Relaxed point defects in ZnGeO3 (Pnma)

Each is one defect in a periodic cell, named by the atoms that it adds and removes. Nearby atoms may have rearranged, and its site needn't be the most stable one. Unless it was free, the lattice is the bulk crystal's, which may come from another functional.

Li in place of one Zn atom (Ge16LiO48Zn15, charge +1), loosely relaxed in r2SCAN:
80
Lattice="0 0 9.9839 -10.1456 0 0 -5.0728 -7.3144 4.992" pbc="T T T"
O -7.31 -1.831 1.945
O -2.175 -1.687 1.92
Ge -12.648 -3.638 2.485
Zn -10.327 -1.847 2.532
Zn -5.287 -1.815 2.461
O -4.068 -3.164 3.343
O -9.254 -0.367 3.339
O -4.171 -0.474 3.436
O -9.129 -3.178 3.454
O -6.622 -3.315 4.138
O -11.701 -3.173 4.059
O -6.688 -0.483 4.087
O -1.602 -0.393 4.062
O -5.278 -5.487 4.298
O -10.423 -5.488 4.409
Zn -7.485 -5.481 4.926
Ge -4.958 -3.71 4.857
Zn -12.449 -5.486 5.007
Ge -10.141 -3.651 4.994
Zn -7.79 -1.899 4.989
Zn -2.725 -1.799 4.983
Ge -5.103 -0.031 4.999
O -9.836 -1.81 5.529
O -4.792 -1.909 5.566
O -13.633 -6.863 5.876
O -8.572 -6.862 5.93
O -8.581 -4.113 5.933
O -3.49 -4.109 5.874
O -11.119 -6.891 6.557
O -6.122 -6.271 6.645
O -6.134 -4.714 6.634
O -11.123 -4.085 6.556
O -7.249 -1.978 6.91
O -2.236 -1.83 6.937
Ge -12.711 -7.302 7.489
Zn -10.096 -5.485 7.529
Ge -2.565 -3.669 7.49
Zn -10.359 -1.839 7.453
Zn -5.256 -1.814 7.523
Ge -7.575 -0.017 7.478
Ge -2.525 -0.003 7.482
Ge -7.706 -7.231 7.561
Ge -7.709 -3.741 7.563
Li -4.659 -5.482 7.676
O -12.878 -5.485 8.053
O -8.109 -5.486 8.175
O -4.183 -3.292 8.331
O -9.139 -0.491 8.336
O -9.246 -3.181 8.429
O -4.057 -0.48 8.444
O -6.628 -0.483 9.048
O -6.673 -3.261 9.055
O -11.763 -3.177 9.085
O -1.546 -0.348 9.121
O -10.504 -5.488 9.487
O -5.38 -5.487 9.466
Ge -5.071 -7.29 9.949
Zn -12.51 -5.487 9.984
Ge -5.071 -3.683 9.95
Ge -10.177 -3.626 9.992
Zn -7.798 -1.856 9.975
Zn -2.716 -1.755 9.981
Ge -5.066 -0.006 9.985
Zn -7.395 -5.488 10.068
O -4.761 -1.846 10.521
O -9.865 -1.744 10.559
O -13.623 -6.88 10.903
O -8.584 -6.911 10.902
O -8.583 -4.061 10.896
O -3.479 -4.096 10.902
O -11.068 -6.943 11.599
O -6.029 -6.894 11.563
O -6.028 -4.079 11.564
O -11.066 -4.03 11.6
Zn -4.803 -5.486 12.324
Zn -9.951 -5.487 12.435
Ge -7.598 -3.655 12.473
O -12.922 -5.484 13.033
O -7.93 -5.485 13.001
Ge -15.105 -7.261 14.843

Li in place of one Zn atom (Ge40LiO120Zn39, charge -1), relaxed in r2SCAN:
200
Lattice="5.0728 7.3144 -9.9839 5.0728 -7.3144 -9.9839 -10.1456 7.3144 -4.992" pbc="T T T"
Ge -0.009 7.329 -24.925
Zn -0.206 5.509 -22.436
O 0.953 4.098 -21.548
O 0.982 6.848 -21.523
O 3.491 4.105 -20.882
O -1.573 6.864 -20.888
Ge -0.001 3.663 -19.965
Ge 5.07 3.657 -19.969
Zn 2.32 5.504 -20.005
Ge 0.001 7.348 -19.987
Zn -2.315 9.141 -19.952
Zn 7.838 1.828 -19.916
O 0.292 5.488 -19.397
O 6.639 0.447 -19.052
O 6.64 3.21 -19.052
O 1.572 3.209 -19.046
O 4.109 0.449 -18.391
O 9.179 0.442 -18.389
O -0.966 3.21 -18.391
O 4.109 3.208 -18.391
O -0.962 7.751 -18.379
O -2.247 5.485 -18.043
O 2.834 5.487 -18.049
Ge 7.628 0.009 -17.479
Zn 0.203 1.828 -17.5
Zn 5.286 1.828 -17.5
Ge -2.541 3.659 -17.467
Ge 2.538 3.659 -17.474
Zn -0.205 5.49 -17.454
Ge -2.536 7.313 -17.467
Zn 0.203 9.142 -17.5
Ge -2.535 10.972 -17.468
O -2.829 1.829 -16.897
O 2.24 1.829 -16.9
O 7.297 1.829 -16.902
O -2.832 9.143 -16.894
O 6.041 -0.447 -16.55
O 0.968 4.108 -16.552
O 6.042 4.104 -16.551
O -4.112 6.867 -16.55
O -4.111 11.419 -16.551
O -4.112 4.098 -16.544
O 0.965 6.864 -16.546
O 3.502 -0.45 -15.898
O -1.561 4.112 -15.906
O 3.503 4.107 -15.898
O -1.577 6.862 -15.887
O 3.499 6.865 -15.892
O -0.297 1.828 -15.551
O 4.775 1.828 -15.548
O -0.298 9.142 -15.547
Zn 2.331 -1.828 -14.998
Zn 7.408 -1.823 -15.002
Ge 0.002 0 -14.975
Ge 5.078 0 -14.978
Zn 2.746 1.829 -14.953
Ge 0.002 3.656 -14.976
Ge 5.079 3.657 -14.978
Zn -2.746 5.467 -14.988
Zn 2.331 5.485 -14.998
Ge -5.072 7.313 -14.971
Ge -0.002 7.312 -14.972
Ge -5.072 10.973 -14.972
Zn -2.342 1.828 -14.945
Ge -5.081 3.642 -14.942
Zn -2.333 9.143 -14.946
O 0.299 -1.829 -14.399
O 5.371 -1.829 -14.399
O -4.781 5.492 -14.399
O 0.299 5.485 -14.399
O 5.371 5.486 -14.399
O -4.78 12.793 -14.4
O 6.644 -4.106 -14.053
O -3.475 0.42 -14.076
O 1.58 0.446 -14.058
O 6.648 0.452 -14.054
O -3.476 3.236 -14.076
O 1.58 3.211 -14.058
O 6.65 3.205 -14.056
O -3.5 7.763 -14.053
O 1.572 7.764 -14.051
O -3.5 10.523 -14.054
O -0.954 0.441 -13.402
O 4.112 0.448 -13.401
O -0.954 3.215 -13.402
O 4.113 3.209 -13.401
O -0.965 7.762 -13.399
O -0.964 10.523 -13.399
O 2.836 -1.829 -13.052
O 2.836 5.485 -13.052
O -2.241 -1.828 -13.043
O -2.241 5.484 -13.043
Ge 2.534 -3.659 -12.473
Zn -0.219 -1.816 -12.45
Ge -2.557 0.038 -12.477
Ge 2.54 -0.001 -12.48
Li -4.905 1.835 -12.488
Zn 0.198 1.828 -12.502
Zn 5.281 1.828 -12.504
Ge -2.556 3.619 -12.477
Ge 2.54 3.658 -12.48
Zn -5.28 5.459 -12.451
Zn -0.219 5.473 -12.45
Ge -2.539 7.308 -12.479
Ge 2.534 7.315 -12.472
Zn -4.867 9.143 -12.499
Zn 0.204 9.142 -12.504
Ge -2.539 10.977 -12.479
Zn 4.87 -1.838 -12.445
Zn 4.871 5.495 -12.444
O -2.792 1.828 -11.893
O 2.242 1.829 -11.909
O -2.835 9.143 -11.906
O 2.238 9.143 -11.896
O 0.955 -3.206 -11.562
O 0.97 -0.449 -11.557
O 0.971 4.106 -11.558
O -4.12 6.872 -11.564
O 0.955 6.863 -11.562
O -4.091 4.12 -11.54
O 3.5 -3.207 -10.909
O -1.562 -0.444 -10.906
O 3.5 -0.446 -10.903
O -6.642 4.11 -10.907
O -1.561 4.101 -10.907
O 3.501 4.103 -10.903
O -6.652 6.873 -10.899
O -1.582 6.865 -10.898
O 3.499 6.864 -10.909
O -6.651 11.414 -10.899
O 4.781 -5.486 -10.554
O -5.385 1.828 -10.552
O 4.777 1.828 -10.557
O -5.37 9.143 -10.552
O -0.303 9.143 -10.559
O -0.276 1.828 -10.549
Zn 2.335 -1.834 -10.005
Ge 0.003 0 -9.983
Zn -2.328 1.828 -9.966
Zn 2.743 1.829 -9.958
Ge -5.072 3.622 -10.002
Ge 0.003 3.657 -9.982
Zn -2.753 5.465 -10.02
Zn 2.335 5.49 -10.004
Ge -5.074 7.308 -9.982
Ge -0.003 7.314 -9.985
Zn -7.401 9.143 -9.955
Zn -2.335 9.143 -9.961
O 0.297 -1.829 -9.41
O -4.781 5.483 -9.413
O 0.297 5.485 -9.41
O 1.575 0.448 -9.06
O -3.498 0.453 -9.055
O -3.496 3.206 -9.056
O 1.576 3.209 -9.06
O -3.501 7.762 -9.062
O 4.107 -4.098 -8.404
O -0.961 0.447 -8.404
O 4.107 0.455 -8.41
O -6.033 3.219 -8.394
O -0.96 3.21 -8.403
O 4.108 3.203 -8.409
O -6.039 7.761 -8.407
O 2.827 -1.818 -8.058
O -7.319 5.485 -8.06
O -2.238 5.483 -8.064
O 2.828 5.475 -8.058
Ge 2.555 -3.667 -7.495
Zn -0.2 -1.832 -7.462
Ge -2.536 0.001 -7.487
Ge 2.538 -0.001 -7.486
Zn 0.207 1.828 -7.512
Ge -2.536 3.656 -7.486
Ge 2.538 3.658 -7.486
Zn -5.277 5.482 -7.471
Zn -0.2 5.489 -7.462
Ge -7.613 7.312 -7.483
Ge -2.535 7.312 -7.49
O -2.832 1.829 -6.909
O 2.238 1.829 -6.911
O 0.961 -0.445 -6.564
O -4.108 4.107 -6.562
O 0.961 4.103 -6.564
O -9.184 6.874 -6.559
O -4.105 6.863 -6.568
O -6.649 4.109 -5.904
O -1.574 4.106 -5.908
O -6.633 6.859 -5.922
O -0.298 1.828 -5.563
Zn 2.336 -1.834 -5.018
Ge 0 0 -4.989
Zn -2.333 1.828 -4.963
Ge -5.074 3.659 -4.988
Ge 0 3.657 -4.989
Zn -7.818 5.503 -5.004
O 1.571 0.449 -4.069
O -3.501 3.207 -4.067
O -0.967 0.451 -3.416
O -0.967 3.205 -3.416
Zn 0.203 1.828 -2.509

Na in place of one Zn atom (Ge16NaO48Zn15, charge +1), loosely relaxed in r2SCAN:
80
Lattice="0 0 9.9839 -10.1456 0 0 -5.0728 -7.3144 4.992" pbc="T T T"
O -7.314 -1.825 1.943
O -2.179 -1.687 1.916
Ge -12.645 -3.636 2.489
Ge -7.599 -3.648 2.494
Zn -10.327 -1.813 2.542
Zn -5.285 -1.83 2.461
O -9.139 -3.171 3.444
O -4.053 -3.153 3.357
O -4.169 -0.484 3.443
O -9.23 -0.35 3.361
O -1.588 -0.394 4.036
O -6.626 -3.312 4.135
O -11.709 -3.171 4.063
O -6.671 -0.5 4.096
O -5.243 -5.487 4.277
O -10.432 -5.488 4.407
Zn -7.546 -5.483 4.916
Ge -4.96 -3.713 4.85
Zn -12.456 -5.486 5.01
Ge -10.153 -3.643 4.987
Zn -7.794 -1.899 4.991
Zn -2.729 -1.786 4.977
Ge -5.095 -0.039 5.009
O -9.839 -1.802 5.526
O -4.792 -1.917 5.577
O -13.647 -6.85 5.902
O -8.607 -6.876 5.922
O -8.613 -4.099 5.924
O -3.503 -4.12 5.9
O -11.116 -6.905 6.548
O -6.234 -6.279 6.536
O -6.244 -4.713 6.527
O -11.118 -4.07 6.547
O -7.252 -1.978 6.907
O -2.24 -1.836 6.935
Ge -12.678 -7.313 7.502
Ge -7.729 -7.234 7.547
Zn -10.138 -5.486 7.544
Ge -12.679 -3.659 7.504
Ge -7.73 -3.74 7.549
Zn -10.356 -1.824 7.453
Zn -5.254 -1.848 7.532
Ge -7.571 -0.019 7.483
Ge -2.526 -0.01 7.487
Na -4.588 -5.484 7.562
O -12.698 -5.485 8.083
O -8.121 -5.486 8.161
O -4.158 -3.308 8.353
O -9.244 -3.171 8.436
O -9.124 -0.501 8.351
O -4.067 -0.486 8.435
O -6.658 -3.261 9.029
O -11.745 -3.159 9.093
O -6.637 -0.486 9.053
O -1.551 -0.349 9.12
O -10.457 -5.488 9.516
O -5.43 -5.487 9.556
Ge -5.076 -7.29 9.968
Zn -12.476 -5.487 10.025
Ge -5.075 -3.682 9.968
Ge -10.169 -3.617 10.003
Zn -7.802 -1.869 9.968
Zn -2.721 -1.755 9.983
Ge -5.078 -0.014 9.978
Zn -7.425 -5.488 10.052
O -4.764 -1.853 10.518
O -9.866 -1.735 10.571
O -13.62 -6.878 10.914
O -8.565 -6.927 10.897
O -3.475 -4.098 10.911
O -8.563 -4.044 10.891
O -11.069 -6.936 11.598
O -6.013 -6.928 11.597
O -11.067 -4.037 11.599
O -6.012 -4.045 11.597
Zn -4.797 -5.486 12.312
Zn -9.959 -5.487 12.444
O -12.908 -5.483 13.034
O -7.939 -5.484 12.992
Ge -15.107 -7.257 14.838

Na in place of one Zn atom (Ge40NaO120Zn39, charge -1), relaxed in r2SCAN:
200
Lattice="5.0728 7.3144 -9.9839 5.0728 -7.3144 -9.9839 -10.1456 7.3144 -4.992" pbc="T T T"
Ge -0.006 7.315 -24.942
Zn -0.208 5.531 -22.434
O 0.951 4.116 -21.547
O 0.978 6.887 -21.526
O 3.484 4.103 -20.877
O -1.566 6.859 -20.897
Ge -0.002 3.665 -19.968
Ge 5.062 3.658 -19.97
Zn 2.32 5.503 -19.994
Ge -0.002 7.343 -19.965
Zn -2.336 9.141 -19.96
Zn 7.84 1.828 -19.903
O 0.293 5.491 -19.396
O 6.621 0.448 -19.052
O 6.621 3.209 -19.052
O 1.567 3.209 -19.046
O 4.102 0.448 -18.39
O 9.123 0.389 -18.45
O -0.965 3.21 -18.392
O 4.102 3.209 -18.39
O -0.951 7.725 -18.349
O -2.25 5.481 -18.041
O 2.834 5.487 -18.042
Ge 7.612 -0.001 -17.486
Zn 0.203 1.829 -17.5
Zn 5.282 1.829 -17.507
Ge -2.538 3.657 -17.467
Ge 2.534 3.659 -17.472
Ge -2.538 7.31 -17.46
Ge 2.536 7.314 -17.462
Zn 0.199 9.143 -17.494
Ge -2.538 10.976 -17.461
Zn -0.209 5.496 -17.449
O -2.83 1.829 -16.896
O 2.236 1.829 -16.899
O 7.305 1.829 -16.916
O -2.835 9.143 -16.893
O 6.04 -0.449 -16.551
O 0.965 4.109 -16.553
O 6.041 4.107 -16.551
O -4.115 6.869 -16.551
O -4.115 11.418 -16.552
O -4.111 4.102 -16.543
O 0.967 6.862 -16.535
O 3.502 -0.447 -15.896
O -1.563 4.111 -15.903
O 3.503 4.105 -15.896
O -1.585 6.86 -15.876
O 3.499 6.866 -15.889
O -0.296 1.829 -15.551
O 4.779 1.828 -15.552
O -0.3 9.143 -15.542
Zn 2.329 -1.826 -15
Zn 7.406 -1.823 -14.999
Ge 0.004 0 -14.977
Ge 5.077 0 -14.975
Zn 2.748 1.828 -14.955
Ge -5.079 3.656 -14.958
Ge 0.005 3.657 -14.977
Ge 5.078 3.658 -14.976
Zn -2.744 5.464 -14.98
Zn 2.329 5.483 -15
Ge -5.073 7.314 -14.968
Ge -0.007 7.312 -14.967
Ge -5.073 10.972 -14.969
Zn -2.339 1.828 -14.948
Zn -2.331 9.143 -14.944
O 0.298 -1.829 -14.399
O 5.369 -1.828 -14.397
O -4.775 5.495 -14.399
O 0.298 5.486 -14.398
O 5.37 5.485 -14.397
O -4.775 12.791 -14.4
O -3.475 0.424 -14.062
O 1.584 0.446 -14.062
O 6.655 0.447 -14.056
O -3.475 3.233 -14.063
O 1.585 3.211 -14.063
O 6.656 3.21 -14.058
O -3.5 7.765 -14.051
O -3.5 10.521 -14.052
O 6.643 -4.109 -14.05
O 1.568 7.766 -14.047
O -0.943 0.436 -13.401
O 4.115 0.449 -13.4
O -0.943 3.22 -13.402
O 4.117 3.208 -13.401
O -0.968 7.764 -13.391
O -0.968 10.522 -13.392
O 2.83 -1.826 -13.058
O 2.831 5.483 -13.059
O -2.239 -1.824 -13.037
O -2.239 5.481 -13.037
Ge 2.531 -3.658 -12.475
Ge -2.529 0.03 -12.466
Ge 2.54 0 -12.481
Na -4.779 1.827 -12.533
Zn 0.197 1.828 -12.493
Zn 5.282 1.828 -12.502
Ge -2.529 3.626 -12.466
Ge 2.541 3.657 -12.482
Ge -2.544 7.306 -12.475
Ge 2.532 7.315 -12.475
Zn -4.869 9.143 -12.5
Zn 0.206 9.144 -12.499
Ge -2.544 10.979 -12.476
Zn -0.214 -1.816 -12.45
Zn 4.862 -1.835 -12.445
Zn -5.281 5.438 -12.449
Zn -0.214 5.472 -12.449
Zn 4.863 5.492 -12.446
O -2.662 1.828 -11.866
O 2.246 1.829 -11.911
O -2.843 9.143 -11.906
O 2.243 9.143 -11.887
O 0.951 -3.207 -11.563
O 0.974 -0.449 -11.555
O 0.976 4.107 -11.555
O -4.123 6.855 -11.564
O 0.951 6.865 -11.563
O -4.093 4.083 -11.541
O 3.506 -3.192 -10.929
O -1.554 -0.459 -10.901
O 3.5 -0.443 -10.901
O -6.637 4.115 -10.914
O -1.552 4.116 -10.901
O 3.5 4.101 -10.901
O 3.506 6.85 -10.929
O -6.656 6.873 -10.894
O -1.589 6.869 -10.893
O -6.655 11.414 -10.894
O 4.789 -5.486 -10.551
O 4.78 1.828 -10.555
O -5.367 9.143 -10.552
O -0.314 9.143 -10.559
O -0.25 1.829 -10.538
O -5.422 1.828 -10.445
Zn 2.336 -1.835 -10.005
Ge 0.009 0 -9.979
Zn 2.743 1.828 -9.958
Ge -5.075 3.626 -9.981
Ge 0.01 3.657 -9.979
Zn -2.752 5.466 -10.011
Zn 2.336 5.492 -10.005
Ge -5.075 7.306 -9.984
Ge -0.01 7.314 -9.986
Zn -7.399 9.143 -9.953
Zn -2.34 9.143 -9.96
Zn -2.306 1.828 -9.926
O 0.297 -1.828 -9.407
O -4.779 5.48 -9.413
O 0.298 5.485 -9.408
O 1.575 0.451 -9.056
O -3.493 3.211 -9.05
O 1.576 3.206 -9.056
O -3.506 7.763 -9.061
O -3.495 0.447 -9.048
O 4.051 -4.045 -8.465
O -0.963 0.45 -8.402
O 4.108 0.456 -8.406
O -6.023 3.246 -8.366
O -0.962 3.207 -8.402
O 4.108 3.201 -8.406
O -6.038 7.762 -8.408
O 2.816 -1.808 -8.054
O -7.322 5.491 -8.057
O -2.239 5.484 -8.058
O 2.816 5.465 -8.054
Ge 2.539 -3.657 -7.502
Zn -0.203 -1.828 -7.461
Ge 2.538 0.001 -7.484
Zn 0.21 1.828 -7.509
Ge -2.537 3.658 -7.479
Ge 2.538 3.656 -7.484
Zn -5.281 5.475 -7.466
Zn -0.203 5.485 -7.461
Ge -7.611 7.314 -7.484
Ge -2.539 7.313 -7.489
O -2.834 1.829 -6.902
O 2.239 1.829 -6.908
O 0.959 -0.443 -6.562
O -4.105 4.11 -6.551
O 0.959 4.101 -6.562
O -9.183 6.87 -6.559
O -4.109 6.862 -6.569
O -6.657 4.111 -5.893
O -1.574 4.106 -5.905
O -6.636 6.861 -5.919
O -0.297 1.829 -5.563
Zn 2.334 -1.834 -5.015
Ge 0.001 0.001 -4.987
Zn -2.33 1.828 -4.957
Ge -5.08 3.66 -4.984
Ge 0.001 3.656 -4.987
Zn -7.816 5.507 -4.997
O 1.571 0.452 -4.065
O -3.505 3.206 -4.064
O -0.968 0.452 -3.417
O -0.968 3.205 -3.418
Zn 0.202 1.829 -2.513

P in place of one O atom (Ge16O47PZn16, charge -1), loosely relaxed in r2SCAN:
80
Lattice="0 0 9.9839 -10.1456 0 0 -5.0728 -7.3144 4.992" pbc="T T T"
O -7.332 -1.885 1.883
O -2.253 -1.83 1.893
Ge -7.586 -0.126 2.437
Ge -2.563 -3.631 2.509
Zn -10.371 -1.858 2.539
Zn -5.274 -1.799 2.536
Ge -2.53 -0.011 2.468
O -9.205 -3.3 3.368
O -4.122 -3.161 3.426
O -4.05 -0.445 3.413
O -9.143 -0.652 3.527
O -11.666 -3.158 3.989
O -6.5 -0.633 3.987
O -6.688 -3.269 4.113
O -1.581 -0.444 4.072
O -10.458 -5.488 4.387
O -5.347 -5.488 4.441
Zn -2.761 -1.852 4.928
Zn -7.828 -1.8 4.94
Zn -7.39 -5.488 4.974
Ge -10.123 -3.665 4.965
Ge -5.073 -3.635 4.991
Ge -5.056 -0.007 4.963
Ge -0.025 -0.034 5.022
Zn -12.491 -5.485 5.06
O -9.879 -1.862 5.593
O -4.787 -1.803 5.593
O -13.577 -7.005 5.779
O -3.433 -3.964 5.777
O -8.546 -6.857 5.889
O -8.549 -4.123 5.889
O -11.071 -6.897 6.499
O -11.075 -4.077 6.497
O -5.997 -6.915 6.589
O -5.997 -4.061 6.589
O -7.326 -1.832 6.884
O -2.261 -1.776 6.874
Zn -9.958 -5.482 7.414
Ge -2.517 -3.534 7.429
Ge -7.603 -3.649 7.459
Zn -10.35 -1.86 7.529
Zn -5.298 -1.801 7.531
Ge -7.636 -0.028 7.501
Zn -5.082 -5.487 7.55
O -7.857 -5.486 7.999
P -13.163 -5.486 8.248
O -9.126 -3.216 8.403
O -9.192 -0.499 8.42
O -4.133 -0.357 8.358
O -4.07 -3.003 8.521
O -11.572 -3.028 8.981
O -6.593 -0.503 8.977
O -6.655 -3.216 9.068
O -1.612 -0.392 9.1
O -10.31 -5.488 9.361
O -5.521 -5.488 9.54
Zn -2.754 -1.858 9.932
Zn -7.834 -1.805 9.92
Zn -7.491 -5.487 9.957
Ge -10.128 -3.652 9.956
Ge -5.098 -3.624 10.014
Ge -10.144 -0.023 9.983
Zn -12.403 -5.489 10.315
O -9.857 -1.854 10.587
O -4.806 -1.795 10.585
O -8.585 -6.849 10.913
O -8.584 -4.124 10.911
O -13.705 -6.905 10.979
O -3.558 -4.068 10.975
O -11.177 -6.815 11.482
O -11.175 -4.159 11.482
O -6.023 -6.911 11.613
O -6.021 -4.064 11.614
Zn -9.926 -5.487 12.433
Ge -7.604 -7.294 12.48
Zn -4.884 -5.488 12.45
Ge -7.604 -3.68 12.481
O -7.878 -5.486 13.033
O -12.988 -5.485 13.072
Ge -10.123 -7.308 14.948

P in place of one O atom (Ge16O47PZn16, charge +1), loosely relaxed in r2SCAN:
80
Lattice="0 0 9.9839 -10.1456 0 0 -5.0728 -7.3144 4.992" pbc="T T T"
Ge -10.146 -0.012 0.023
O -7.287 -1.856 1.945
O -2.264 -1.819 1.907
Ge -7.608 -3.665 2.535
Zn -5.255 -1.795 2.499
Ge -7.577 -0.043 2.509
Ge -2.535 -0.002 2.498
Zn -10.383 -1.877 2.579
O -4.124 -3.204 3.326
O -9.214 -0.424 3.392
O -4.132 -0.378 3.352
O -9.112 -3.173 3.472
O -11.627 -3.16 3.979
O -6.63 -0.492 4.059
O -1.579 -0.475 4.067
O -6.616 -3.272 4.168
O -10.378 -5.466 4.384
O -5.356 -5.476 4.483
Ge -4.964 -3.648 4.923
Ge -10.103 -7.294 4.998
Zn -12.416 -5.593 4.993
Zn -7.404 -5.499 5.009
Ge -10.102 -3.665 4.987
Zn -7.774 -1.856 5.004
Zn -2.68 -1.865 4.982
Ge -10.157 -0.038 5.036
O -4.72 -1.807 5.444
O -9.828 -1.842 5.569
O -3.328 -4.063 5.667
O -13.635 -6.923 5.916
O -8.566 -6.843 5.93
O -8.47 -4.087 5.948
O -11.119 -6.861 6.531
O -6.079 -6.839 6.54
O -11.052 -4.144 6.527
O -5.684 -4.058 6.894
O -2.162 -1.806 6.903
O -7.358 -1.855 6.954
Ge -12.617 -3.686 7.363
Zn -5.335 -1.296 7.359
Zn -9.92 -5.509 7.466
Zn -10.342 -1.772 7.509
Zn -4.822 -5.837 7.617
Ge -7.699 -3.616 7.6
O -12.96 -5.533 8.002
P -4.632 -3.208 7.953
O -7.893 -5.473 8.051
O -9.34 -3.245 8.387
O -9.13 -0.484 8.465
O -3.979 -0.382 8.485
O -6.604 -0.402 9.036
O -11.855 -3.27 9.084
O -1.516 -0.471 9.064
O -6.936 -3.306 9.264
O -10.47 -5.496 9.403
O -5.438 -5.57 9.497
Ge -10.119 -7.286 9.916
Zn -12.529 -5.411 9.957
Zn -7.479 -5.438 9.996
Ge -10.201 -3.642 9.996
Zn -2.726 -1.785 9.974
Zn -7.834 -1.704 9.989
Ge -5.193 -3.69 10.076
O -4.773 -1.819 10.537
O -9.88 -1.846 10.596
O -13.593 -6.903 10.864
O -8.545 -6.877 10.904
O -3.571 -4.131 10.919
O -8.699 -4.179 11.016
O -11.178 -4.141 11.525
O -11.068 -6.904 11.57
O -5.945 -6.909 11.639
O -6.076 -4.132 11.618
Zn -9.89 -5.432 12.4
Ge -12.723 -7.276 12.468
Ge -7.549 -7.295 12.481
Zn -4.871 -5.455 12.497
Ge -2.546 -3.652 12.455
O -12.993 -5.487 13.047
O -7.841 -5.483 13.066

P in place of one O atom (Ge16O47PZn16, charge +3), loosely relaxed in r2SCAN:
80
Lattice="0 0 9.9839 -10.1456 0 0 -5.0728 -7.3144 4.992" pbc="T T T"
Ge -0.042 -0.021 0.059
O -7.211 -1.86 1.889
O -2.272 -1.854 1.942
Zn -5.223 -1.982 2.493
Zn -10.347 -1.903 2.516
Ge -7.622 -0.084 2.463
Ge -2.555 -0.033 2.496
Ge -12.569 -3.717 2.571
O -4.22 -0.392 3.272
O -3.997 -3.211 3.449
O -9.196 -0.477 3.401
O -9.066 -3.132 3.462
O -6.543 -3.149 4.021
O -11.63 -3.206 4.086
O -1.667 -0.518 4.083
O -6.731 -0.313 4.086
O -10.419 -5.431 4.369
O -5.39 -5.477 4.54
Ge -10.161 -7.17 4.948
Zn -7.804 -1.864 4.902
Zn -7.415 -5.553 4.99
Zn -12.481 -5.533 5.046
Ge -10.07 -3.666 4.965
Ge -5.049 -3.655 5.002
Zn -2.739 -1.92 4.968
Ge -10.207 -0.154 4.984
O -4.756 -1.787 5.429
O -9.867 -1.863 5.611
O -8.475 -4.089 5.835
O -8.599 -6.876 5.901
O -3.447 -4.067 5.917
O -13.694 -6.866 5.966
O -11.204 -6.785 6.504
O -6.078 -6.889 6.588
O -10.969 -4.122 6.561
O -5.949 -4.01 6.66
O -7.364 -1.782 6.865
O -2.355 -1.87 6.952
Zn -5.286 -1.47 7.222
Zn -9.89 -5.566 7.44
Zn -4.874 -5.541 7.396
Ge -12.495 -3.701 7.394
Ge -7.637 -3.625 7.411
Zn -10.361 -1.818 7.556
O -7.9 -5.465 8.011
O -13.109 -5.304 8.112
O -4.145 -0.249 8.338
O -9.152 -3.164 8.417
O -9.235 -0.382 8.425
O -11.69 -3.148 9.001
O -6.75 -3.174 9.089
P -5.218 -2.711 9.051
O -6.68 -0.417 9.052
O -1.606 -0.405 9.071
O -5.48 -5.71 9.372
O -10.405 -5.448 9.386
Ge -10.118 -7.295 9.873
Zn -7.511 -5.517 9.934
Zn -12.361 -5.69 9.954
Ge -10.103 -3.664 9.984
Zn -7.907 -1.765 9.972
Zn -2.579 -1.821 10.032
Ge -4.775 -4.384 10.32
O -4.827 -1.747 10.323
O -9.873 -1.823 10.554
O -13.784 -6.774 10.943
O -8.624 -6.836 10.887
O -8.46 -4.054 10.874
O -3.14 -4.127 10.876
O -11.156 -6.867 11.49
O -6.085 -6.951 11.551
O -10.935 -4.033 11.637
O -5.843 -4.191 11.726
Zn -9.883 -5.539 12.402
Ge -12.725 -7.296 12.464
Ge -7.622 -7.305 12.462
Ge -7.573 -3.681 12.491
Zn -4.913 -5.76 12.666
O -7.85 -5.455 13.028
O -12.959 -5.501 13.093

P in place of one O atom (Ge16O47PZn16, atomic moments summing to 0.7 μB), loosely relaxed in r2SCAN:
80
Lattice="0 0 9.9839 -10.1456 0 0 -5.0728 -7.3144 4.992" pbc="T T T"
O -7.326 -1.903 1.861
O -2.24 -1.818 1.917
Ge -7.609 -0.166 2.428
Ge -2.569 -3.614 2.532
Zn -10.369 -1.857 2.513
Zn -5.266 -1.788 2.527
O -9.224 -3.282 3.373
O -4.149 -3.183 3.421
O -4.042 -0.46 3.425
O -9.156 -0.608 3.476
O -11.722 -3.174 4.046
O -6.517 -0.638 3.988
O -6.706 -3.275 4.094
O -1.563 -0.419 4.072
O -10.467 -5.489 4.396
O -5.369 -5.488 4.426
Zn -2.774 -1.785 4.911
Zn -12.488 -5.484 5.044
Zn -7.408 -5.489 4.975
Ge -10.14 -3.661 4.968
Ge -5.092 -3.64 4.979
Zn -7.814 -1.819 4.965
Ge -10.147 -0.036 5.003
O -9.861 -1.857 5.579
O -4.78 -1.816 5.575
O -13.647 -6.914 5.864
O -8.573 -6.842 5.917
O -8.575 -4.136 5.915
O -3.511 -4.064 5.87
O -11.096 -6.903 6.515
O -11.098 -4.073 6.513
O -6.011 -6.901 6.574
O -6.018 -4.072 6.57
O -7.313 -1.843 6.908
O -2.255 -1.758 6.852
Zn -9.913 -5.485 7.377
Zn -4.972 -5.48 7.428
Ge -2.535 -3.494 7.423
Ge -7.593 -7.301 7.477
Ge -7.595 -3.672 7.477
Zn -10.34 -1.871 7.516
Zn -5.296 -1.802 7.505
Ge -7.641 -0.046 7.524
O -7.833 -5.486 8.047
P -12.913 -5.485 8.366
O -9.118 -3.199 8.414
O -9.221 -0.477 8.413
O -4.147 -0.382 8.367
O -4.089 -3.054 8.468
O -11.589 -3.016 8.982
O -6.646 -0.489 9.033
O -6.638 -3.243 9.069
O -1.63 -0.381 9.083
O -10.321 -5.487 9.33
O -5.315 -5.488 9.403
Ge -10.135 -7.311 9.947
Ge -10.135 -3.661 9.947
Zn -7.846 -1.873 9.904
Zn -7.397 -5.487 10.005
Ge -5.075 -3.622 9.997
Zn -2.74 -1.836 9.958
Ge -0.016 -0.019 9.972
Zn -12.407 -5.49 10.466
O -9.852 -1.842 10.57
O -4.788 -1.8 10.573
O -8.601 -6.844 10.906
O -8.6 -4.129 10.903
O -13.7 -6.934 10.987
O -3.553 -4.04 10.982
O -11.172 -6.832 11.502
O -6.062 -6.845 11.539
O -11.172 -4.142 11.499
O -6.061 -4.131 11.54
Zn -9.936 -5.484 12.438
Ge -7.62 -7.283 12.469
Zn -4.89 -5.489 12.456
Ge -7.62 -3.69 12.469
O -7.908 -5.486 13.036
O -12.993 -5.486 13.061
Ge -10.14 -7.313 14.952
